Relaxed structures: amorphous In20Ge12As9Te59

A learned potential made each cell by melting and quenching, and DFT then relaxed it at 0 K.

A cell of the glass, with its volume free (As9Ge12In19Te58), relaxed in r2SCAN+rVV10:
98
Lattice="14.8567 0 0 0 14.8567 0 0 0 14.8567" pbc="T T T"
Ge 5.095 9.025 0.385
Te 2.897 14.53 0.508
Te 2.624 10.237 0.598
In 8.145 14.295 0.792
Te 6.893 1.935 0.859
In 9.447 3.164 1.03
Ge 4.438 5.775 1.068
Ge 0.414 13.705 1.138
Te 13.541 4.979 1.164
Te 8.63 5.872 1.346
Ge 11.935 7.295 1.288
Te 6.446 11.236 1.428
Te 13.949 1.008 1.697
Te 3.34 3.664 2.103
In 3.968 12.412 2.208
Te 4.857 7.703 2.725
In 1.003 5.036 2.889
Te 12.505 11.777 2.873
As 0.216 11.994 2.921
Te 11.058 2.571 3.285
Te 8.568 9.765 3.318
In 11.786 14.521 3.266
Te 0.966 7.83 3.498
Te 8.736 14.277 3.672
Te 2.221 0.918 3.972
Te 12.875 7.966 4.015
As 9.233 5.732 4.239
Te 4.723 14.615 4.238
Te 3.595 10.651 4.373
Te 6.729 3.021 4.702
Te 14.59 3.395 4.853
As 6.866 5.599 4.912
In 8.317 11.926 5.116
In 0.569 13.567 5.099
Te 9.899 8.122 5.151
In 9.297 2.308 5.504
In 12.928 5.57 5.553
Te 12.987 0.042 5.947
Ge 4.059 12.655 5.938
Te 3.506 5.259 6.082
In 1.778 7.569 6.224
Te 14.427 10.674 6.378
Te 10.41 4.867 6.596
Te 6.306 8.387 6.755
Te 10.187 11.008 7.031
In 1.179 4.146 7.223
Te 6.397 12.593 7.168
As 7.22 6.014 7.344
As 2.203 13.503 7.274
In 12.557 12.548 7.491
Te 9.478 0.595 7.665
Te 3.161 9.603 7.701
Te 14.478 6.528 7.774
Te 5.22 2.431 8.193
As 1.24 11.422 8.276
Ge 5.005 5.231 8.4
In 7.716 10.143 8.451
Te 1.005 1.951 8.935
Te 10.347 7.709 9.138
In 7.856 2.09 9.348
Te 11.725 3.477 9.43
Te 12.541 9.245 9.798
Te 13.646 12.85 10.068
Te 2.447 5.661 10.212
In 3.201 8.458 10.339
In 3.549 1.69 10.366
Te 8.023 4.697 10.515
Te 12.396 0.441 10.553
Ge 10.528 5.476 10.618
In 14.159 3.254 10.844
Te 9.85 12.208 10.844
Te 3.323 13.75 10.755
Te 5.798 8.018 11.09
Te 7.388 10.515 11.191
Te 14.592 6.095 11.404
Te 7.334 0.325 11.564
Te 1.243 9.863 11.741
Ge 11.218 10.217 11.852
Ge 4.407 5.429 12.183
In 10.077 14.83 12.246
As 9.568 8.421 12.326
Te 11.521 6.541 12.803
Te 4.217 2.713 12.901
Ge 7.031 2.766 13.029
As 3.317 10.857 13.024
Ge 2.406 13.148 13.102
Te 0.496 2.229 13.194
Te 10.856 2.782 13.447
Te 14.659 12.89 13.57
Ge 12.896 0.854 13.91
In 0.507 4.96 13.899
Te 2.78 6.691 14.041
Te 6.415 12.792 13.966
As 12.057 10.69 14.202
Te 6.558 5.744 14.298
Te 13.709 8.664 14.698
Te 9.765 9.493 14.772
Te 10.723 13.749 14.781

A cell of the glass, with its volume free (As9Ge12In21Te60), relaxed in r2SCAN+rVV10:
102
Lattice="15.0439 0 0 0 15.0439 0 0 0 15.0439" pbc="T T T"
Te 13.986 5.671 0.041
Te 13.113 9.72 0.165
In 5.723 13.385 0.197
Te 8.202 14.636 0.227
Te 10.869 2.525 0.332
Te 1.503 12.548 0.436
Te 11.226 6.61 0.908
Te 2.208 8.363 1.052
Te 2.077 4.364 1.24
Ge 0.398 10.226 1.192
Te 3.861 0.105 1.525
Te 8.743 8.241 1.696
Te 5.793 10.957 1.746
Te 5.886 2.069 1.928
In 12.285 0.878 2.043
Te 12.036 13.149 2.001
Te 0.062 1.207 2.209
Ge 14.686 4.521 2.545
Ge 11.182 4.129 2.662
In 14.767 13.5 2.915
Te 8.389 4.157 2.969
Te 4.697 6.775 2.976
In 4.139 3.984 3.219
As 3.197 11.26 3.245
Te 0.089 7.151 3.251
In 12.378 7.574 3.35
Te 7.701 11.799 3.597
In 7.371 6.743 3.667
Te 0.294 10.856 3.769
Te 11.376 9.996 4.381
Te 11.483 1.824 4.578
In 7.166 2.38 4.929
As 3.949 13.025 4.914
As 2.718 0.161 5.032
As 3.949 9.836 5.147
Te 0.827 3.923 5.413
Te 11.557 5.795 5.542
Ge 2.593 7.586 5.485
Te 7.698 14.696 5.546
In 14.056 1.841 5.749
Te 0.322 14.359 5.792
Te 4.826 3.59 5.928
In 6.667 10.683 5.99
Te 11.933 13.431 6.15
Te 7.411 7.815 6.28
In 10.174 8.261 6.336
In 14.234 5.916 6.615
As 2.97 11.551 6.621
Te 0.247 8.531 6.807
In 12.928 10.774 6.848
Te 9.031 3.141 7.309
In 3.554 1.07 7.441
Te 8.952 11.835 7.604
Ge 8.225 0.698 7.829
Te 3.712 7.002 7.861
Te 5.133 11.934 8.062
Te 15.04 11.743 8.539
Ge 12.103 14.463 8.502
Te 13.178 1.837 8.576
Te 11.581 8.998 8.621
Te 2.243 3.325 8.869
Te 5.894 1.235 9.157
Te 14.604 5.228 9.366
Te 9.211 6.354 9.373
In 1.411 7.687 9.496
In 7.749 3.806 9.739
Te 2.18 14.263 9.678
Te 9.8 14.96 9.781
Ge 8.258 11.357 10.032
In 0.527 1.471 10.176
As 12.179 6.054 10.177
Te 13.092 12.768 10.239
Te 6.502 9.451 10.27
Te 5.68 5.669 10.425
Te 2.755 10.06 10.665
Te 14.125 9.378 10.78
Ge 8.517 8.03 11.202
As 7.62 13.493 11.184
In 4.269 0.109 11.332
In 3.352 4.303 11.313
Te 10.328 10.056 11.314
Te 11.244 4.04 11.555
Ge 4.104 8.154 12.149
Te 7.927 2.675 12.31
Te 1.861 6.481 12.327
Te 12.688 7.52 12.286
Te 5.271 12.717 12.461
Ge 6.976 5.073 12.741
Ge 0.982 9.879 12.702
Te 11.384 14.298 12.773
Te 0.335 12.624 12.93
Te 14.78 1.369 12.97
Te 4.154 2.285 13.164
Ge 9.023 13.274 13.243
As 8.75 6.721 13.257
In 12.967 3.522 13.643
Te 9.283 10.781 13.935
Te 3.78 9.82 14.304
In 12.779 12.384 14.339
As 7.041 7.863 14.665
In 1.883 1.821 14.931
Te 5.658 5.61 14.943

A cell of the glass, with its volume free (As9Ge12In19Te58), relaxed in r2SCAN+rVV10:
98
Lattice="14.9339 0 0 0 14.9339 0 0 0 14.9339" pbc="T T T"
Te 4.466 13.607 0.049
Te 12.064 12.344 0.245
Te 8.538 12.28 0.269
In 9.011 0.304 0.616
Te 7.487 5.198 0.668
Ge 6.055 11.641 0.84
In 1.992 12.292 0.8
Te 12.566 6.11 1.115
Te 12.624 9.723 1.06
In 6.542 7.847 1.428
Te 11.479 1.448 1.675
Te 3.624 2.522 1.812
Te 0.092 14.101 1.806
In 9.857 6.319 1.854
Te 8.983 8.938 2.186
Te 2.178 9.933 2.21
In 4.802 0.146 2.582
In 5.454 4.466 2.658
Te 4.253 7.007 2.796
In 14.482 10.287 3.09
Te 7.534 0.483 3.232
Te 14.149 3.012 3.318
Te 5.765 11.034 3.326
Ge 12.1 14.545 3.741
Te 10.58 12.171 3.78
As 1.41 0.482 3.929
Te 1.346 4.806 3.877
In 7.843 12.726 4.213
Te 13.825 7.704 4.267
Te 9.844 5.131 4.431
Te 3.259 13.592 4.406
In 12.067 3.446 5.111
Ge 14.348 14.567 5.181
Ge 2.662 2.906 5.31
Te 5.311 3.804 5.51
Te 6.913 7.471 5.466
Te 14.493 11.804 5.525
Te 10.675 0.98 5.656
In 11.486 7.1 5.724
Te 2.638 8.533 5.904
Ge 5.959 1.111 6.149
In 0.437 6.293 6.345
In 11.734 11.583 6.324
Te 10.263 9.263 6.928
As 5.261 11.445 6.871
Ge 4.859 7.681 7.032
Te 7.51 12.717 7.011
Te 12.791 5.048 7.282
Te 14.588 0.791 7.517
Te 1.891 4.143 7.75
Te 7.999 6.187 7.672
Te 7.677 2.396 7.813
Ge 12.029 0.486 7.916
Te 3.775 0.582 8.026
In 4.176 5.587 8.512
In 1.984 9.309 8.533
Ge 4.034 12.912 8.474
Te 14.258 8.201 8.626
Te 5.545 9.606 8.744
Te 1.502 12.11 8.667
Te 11.313 13.052 8.692
As 8.79 8.022 9.384
Te 7.817 0.297 9.595
Te 11.456 2.441 9.621
Te 10.713 6.39 10.24
Te 5.569 3.976 10.389
In 5.112 0.942 10.541
Te 2.921 7.531 10.545
Te 14.635 4.395 10.728
Ge 0.311 6.913 10.668
Te 8.297 11.626 10.689
Te 4.851 12.816 11.004
Ge 9.621 1.474 11.167
Te 11.899 9.865 11.337
In 2.077 13.025 11.376
Te 7.243 7.262 11.54
Te 1.123 0.653 11.603
As 3.233 3.986 11.739
Te 13.395 14.574 11.723
As 8.679 3.339 12.453
As 9.753 6.761 12.662
In 8.052 9.789 12.739
In 13.314 11.863 12.721
Ge 7.776 13.374 12.681
Te 10.282 14.436 12.784
Te 3.781 1.7 12.909
Te 14.427 7.979 12.905
Te 1.141 11.17 13.208
Ge 14.5 4.572 13.33
As 10.53 9.025 13.44
As 12.208 5.601 13.513
Te 10.956 3.255 13.782
Te 3.422 5.597 13.843
Te 7.153 1.773 13.937
Te 5.545 9.581 14.2
As 0.926 6.304 14.42
In 13.371 0.466 14.594
Te 0.328 2.554 14.663

A cell of the glass, with its volume free (As9Ge12In21Te60), relaxed in r2SCAN+rVV10:
102
Lattice="15.1592 0 0 0 15.1592 0 0 0 15.1592" pbc="T T T"
Ge 3.061 5.546 0.077
Te 2.046 7.972 0.075
Te 7.393 9.633 0.075
In 14.817 3.497 0.456
Ge 11.163 12.644 1.017
Te 1.024 1.013 1.067
In 7.643 0.575 1.34
Te 12.915 10.533 1.505
Te 9.681 9.27 1.678
Te 5.254 2.2 1.804
Te 12.811 14.715 1.767
Ge 10.637 3.009 1.896
Te 9.458 5.426 1.911
In 14.745 12.625 2.116
Te 6.64 13.198 2.122
In 12.323 6.149 2.339
Te 2.129 4.59 2.372
Te 5.773 6.186 2.373
In 5.996 8.982 2.471
Te 3.57 10.445 2.461
In 8.977 11.737 2.915
Te 13.004 3.402 2.969
As 2.431 7.18 2.978
Te 9.436 1.298 3.346
As 15.139 7.481 3.504
As 3.884 1.461 4.027
As 0.471 9.805 4.146
Te 1.069 13.772 4.175
Te 11.936 8.042 4.314
In 3.546 12.333 4.513
Te 8.519 5.456 4.581
Te 6.924 10.406 4.808
Te 10.526 12.939 4.925
Te 5.046 14.634 5.349
Te 5.296 3.192 5.431
Te 0.549 3.979 5.431
As 14.351 6.261 5.549
Te 3.746 7.295 5.527
Te 13.747 10.771 5.655
Ge 1.816 9.013 6.04
In 10.779 6.15 6.098
Te 13.16 15.152 6.135
As 8.981 9.557 6.326
In 3.088 4.591 6.372
Ge 0.199 12.742 6.618
Te 2.411 0.416 6.945
Te 8.406 1.01 6.936
As 9.016 12.008 6.853
Te 2.67 11.237 7.045
In 11.128 1.378 7.541
Te 6.66 5.801 7.509
Te 15.14 7.871 7.559
Te 14.926 1.378 7.821
Te 11.837 4.114 7.788
Te 11.353 8.148 8.142
In 7.407 3.246 8.382
Te 7.423 9.397 8.455
Te 10.991 12.131 8.676
Te 5.461 13.331 8.797
Te 2.909 4.074 9.171
In 3.59 0.291 9.566
In 7.822 14.974 9.634
In 1.157 6.258 9.652
Ge 8.798 6.942 9.668
In 4.909 6.059 9.756
Te 4.629 10.894 9.95
Te 9.642 4.028 10.041
In 14.335 14.948 10.108
Te 11.699 0.916 10.337
In 9.426 10.335 10.277
Te 5.894 1.912 10.412
Te 14.127 12.249 10.529
Te 1.814 11.816 10.553
In 12.481 7.425 10.684
Te 3.111 7.988 10.723
Ge 10.11 13.928 10.695
Te 14.069 5.111 10.848
Te 1.479 0.746 11.538
Te 6.83 6.644 11.741
Te 10.134 8.213 12.011
As 6.17 10.206 12
Te 8.017 12.119 11.984
Te 14.523 8.992 12.053
Ge 8.012 4.328 12.292
In 2.502 13.406 12.769
Te 2.003 3.995 13.421
Ge 0.387 6.797 13.372
Te 11.724 12.909 13.544
Te 4.821 14.803 13.456
Te 13.047 2.101 13.651
Te 10.161 4.998 13.727
In 13.737 11.024 13.851
Te 8.907 0.761 13.954
Te 4.529 10.772 13.988
Te 6.283 3.654 14.272
Ge 14.076 14.79 14.491
Ge 10.665 2.575 14.607
Ge 6.65 12.352 14.65
In 3.353 1.687 14.745
Te 1.047 12.058 14.836
Te 13.456 5.98 14.898
As 5.445 6.057 14.915

A cell of the glass, with its volume free (As9Ge12In19Te58), relaxed in r2SCAN+rVV10:
98
Lattice="14.9293 0 0 0 14.9293 0 0 0 14.9293" pbc="T T T"
In 5.123 0.624 0.128
Ge 7.316 6.288 0.322
In 14.443 11.202 0.346
As 11.691 5.593 0.468
Ge 9.733 7.113 0.561
As 1.564 8.069 0.832
Te 11.471 12.83 0.897
In 8.699 13.159 0.935
Te 5.529 8.126 1.003
Te 13.9 8.524 1.032
In 9.173 2.633 1.07
Te 12.663 0.621 1.231
In 2.339 2.649 1.509
Te 14.483 3.08 1.519
As 2.588 13.061 1.644
Te 6.864 4.153 1.838
Te 10.429 8.832 2.498
Te 3.249 5.132 2.64
Te 0.038 12.948 2.591
Te 3.764 0.38 2.673
Te 11.154 4.513 2.807
Te 7.179 12.275 3.072
Te 9.051 1.071 3.565
As 3.666 11.777 3.567
Ge 11.626 0.485 3.674
Te 2.189 9.617 3.722
In 8.194 9.821 4.054
Te 6.523 7.602 4.244
In 14.652 3.541 4.29
Te 14.455 6.343 4.27
In 8.397 4.208 4.405
In 11.623 6.946 4.489
Te 11.71 12.793 4.465
In 14.627 10.871 4.658
Ge 3.444 4.393 5.069
Ge 8.815 13.512 5.346
In 4.241 8.585 5.476
Te 12.475 2.163 5.572
Te 2.905 13.308 5.577
Te 1.869 2.477 5.707
Te 5.746 3.441 5.914
Te 12.549 9.411 5.852
Te 6.259 14.441 6.043
Te 14.387 0.022 6.396
Te 9.861 5.767 6.417
Te 8.951 10.89 6.599
Te 2.901 6.406 6.693
Ge 0.194 7.354 6.751
Ge 12.193 13.626 6.945
Te 0.743 12.201 6.988
In 6.438 11.942 7.443
Te 10.07 0.034 7.704
Te 4.162 10.307 7.675
Te 6.83 7.13 8.225
Te 14.634 5.122 8.257
Te 10.709 7.769 8.506
In 5.91 4.444 8.621
Te 12.964 11.807 8.624
In 5.882 0.56 8.658
Te 3.083 0.843 8.793
In 4.212 7.905 9.56
Te 1.265 8.738 9.569
Te 7.574 2.489 9.678
In 12.359 5.848 9.762
In 9.348 13.317 9.913
Te 14.377 1.077 10.134
Te 11.09 3.388 10.099
Te 6.543 13.051 10.1
As 8.638 7.165 10.155
Te 10.303 10.643 10.356
Te 2.303 12.64 10.35
Te 3.873 5.164 10.479
As 7.929 9.524 10.603
Ge 0.817 6.27 10.693
In 13.439 13.458 10.955
As 3.437 1.464 11.338
As 12.688 2.367 11.882
Te 4.762 9.522 11.857
In 1.77 10.346 11.883
Te 13.406 6.965 12.067
Te 10.876 14.316 12.084
Ge 1.101 1.768 12.153
Ge 2.869 14.158 12.359
Te 13.804 11.071 12.493
Te 14.689 4.013 12.592
Te 6.397 5.707 12.783
As 7.822 9.182 13.065
Ge 10.749 11.683 13.073
Te 10.31 8.356 13.259
Te 7.996 11.809 13.416
Te 2.146 6.588 13.549
Ge 4.635 7.508 13.535
Te 10.448 3.91 13.822
Te 4.677 13.058 13.822
Te 0.831 14.763 13.951
Te 3.836 2.9 14.093
Te 7.893 0.56 14.428
Te 2.347 10.419 14.799

A cell of the glass, with its volume free (As9Ge12In21Te60), relaxed in r2SCAN+rVV10:
102
Lattice="15.0801 0 0 0 15.0801 0 0 0 15.0801" pbc="T T T"
As 6.718 8.618 0.019
Te 2.78 5.622 0.151
In 12.275 14.144 0.242
Ge 9.925 7.277 0.64
Te 13.417 5.351 0.784
As 1.268 12.651 0.816
In 0.721 3.87 0.864
Te 3.909 9.873 1.304
Te 8.448 14.898 1.352
Ge 12.513 2.68 1.511
Te 10.027 3.728 1.803
Te 7.636 6.738 1.83
Te 1.476 15.064 1.753
Te 11.713 8.725 1.883
In 1.224 9.343 2.003
Ge 6.216 0.913 2.087
Te 4.643 4.552 2.071
Te 4.892 13.695 2.293
Te 7.968 10.58 2.599
Te 14.612 11.563 2.751
Te 12.535 14.885 2.949
In 13.935 5.736 3.548
Te 0.562 3.301 3.641
Te 10.721 12.842 3.808
Te 6.5 2.881 3.897
As 6.76 12.549 3.85
In 2.734 5.224 4.02
Ge 7.994 8.391 4.109
Te 0.987 7.533 4.168
Ge 10.899 8.59 4.449
In 3.036 13.411 4.531
As 3.749 9.783 4.738
Te 9.802 2.242 5.02
Te 11.592 5.98 5.148
As 0.803 11.897 5.072
Te 5.591 7.924 5.335
As 5.032 11.776 5.445
In 9.186 14.656 5.557
Te 13.284 9.587 5.766
Te 2.506 0.867 5.877
In 4.755 2.728 6.149
Te 14.285 13.766 6.07
Te 12.28 2.038 6.261
Te 6.501 14.461 6.331
In 11.866 11.963 6.432
Te 3.354 5.055 6.672
Te 7.871 5.472 6.759
Te 8.992 10.155 6.758
Te 2.95 9.962 7.247
Ge 12.067 7.623 7.367
Ge 5.68 10.068 7.498
As 11.362 3.816 7.999
Te 3.154 14.292 8.042
Te 6.522 1.776 8.137
Te 14.505 6.622 8.095
Te 10.401 13.893 8.104
As 0.113 2.601 8.291
In 8.427 7.752 8.326
Ge 8.599 11.966 8.67
In 0.387 13.825 8.684
Ge 13.56 4.297 9.048
Te 6.492 4.724 9.234
Te 6.1 12.419 9.385
Te 0.22 11.174 9.53
Te 2.222 3.397 9.606
Te 5.975 8.27 9.62
Ge 12.578 11.091 9.705
Te 14.136 0.838 9.919
Te 10.453 2.297 9.927
In 4.169 1.39 9.967
Te 10.422 6.868 10.098
In 8.965 4.543 10.721
Te 9.209 10.685 10.903
In 14.45 7.08 10.981
Te 2.187 6.955 11.208
Ge 6.409 10.431 11.33
Te 12.494 13.299 11.277
Te 13.234 4.636 11.619
Te 5.187 3.437 11.823
Te 12.872 9.315 11.83
Te 8.38 0.278 11.905
Te 3.536 14.469 11.986
Te 3.074 10.771 12.241
In 2.562 4.405 12.45
In 9.926 13.006 12.393
In 0.181 10.75 12.578
Te 5.548 7.277 13.235
In 6.096 14.576 13.348
Te 0.658 2.463 13.487
Te 8.23 4.355 13.548
In 2.971 8.35 13.73
Te 8.97 8.636 13.707
Te 14.726 13.264 13.837
Te 12.041 1.616 14.028
Te 6.448 12.005 14.278
In 2.714 0.776 14.365
In 9.19 1.702 14.403
Te 0.211 8.553 14.606
Ge 3.756 11.99 14.612
As 10.565 5.087 14.682
Te 5.334 1.893 14.876
Te 10.366 12.199 15.005
